Relaxed surfaces of ScGa3O6 (P21/m)

Miller indices refer to the conventional cell with roughly a = 12.5 Å, b = 3.1 Å, c = 5.9 Å, beta = 103.1°. A slab's termination, or an adsorbate's site, needn't be the most stable one. Unless it was free, the lattice is the bulk crystal's, which may come from another functional.

A (100) slab (6 Ga, 12 O and 2 Sc atoms), relaxed in r2SCAN:
20
Lattice="3.1071 0 0 0 5.8834 0 0 0 25.2807" pbc="T T F"
O 0.777 1.033 7.484
O 0.777 3.528 7.512
Ga 2.33 2.275 7.761
Ga 0.777 5.228 8.291
O 2.33 5.242 9.321
O 2.33 2.243 9.658
Ga 0.777 2.296 10.651
Sc 2.33 5.19 11.418
O 0.777 3.892 11.513
O 0.777 0.764 11.671
O 2.33 5.415 13.61
O 2.33 2.287 13.768
Sc 0.777 0.99 13.863
Ga 2.33 3.884 14.63
O 0.777 3.936 15.623
O 0.777 0.938 15.96
Ga 2.33 0.951 16.99
Ga 0.777 3.904 17.52
O 2.33 2.652 17.768
O 2.33 5.147 17.797

A (100) slab (6 Ga, 12 O and 2 Sc atoms), relaxed in r2SCAN:
20
Lattice="3.1071 0 0 0 5.8834 0 0 0 25.1012" pbc="T T F"
O 2.33 2.425 7.553
O 2.33 5.123 7.569
Sc 0.777 3.772 7.792
Ga 2.33 0.836 8.471
O 0.777 0.849 9.516
O 0.777 3.759 9.804
Ga 2.33 3.785 10.809
Ga 0.777 0.762 11.443
O 2.33 2.129 11.649
O 2.33 5.436 11.597
O 0.777 0.961 13.452
O 0.777 3.537 13.504
Ga 2.33 2.327 13.658
Ga 0.777 5.188 14.292
O 2.33 5.214 15.297
O 2.33 2.241 15.585
Ga 0.777 2.254 16.63
Sc 2.33 5.202 17.309
O 0.777 0.665 17.548
O 0.777 3.85 17.533
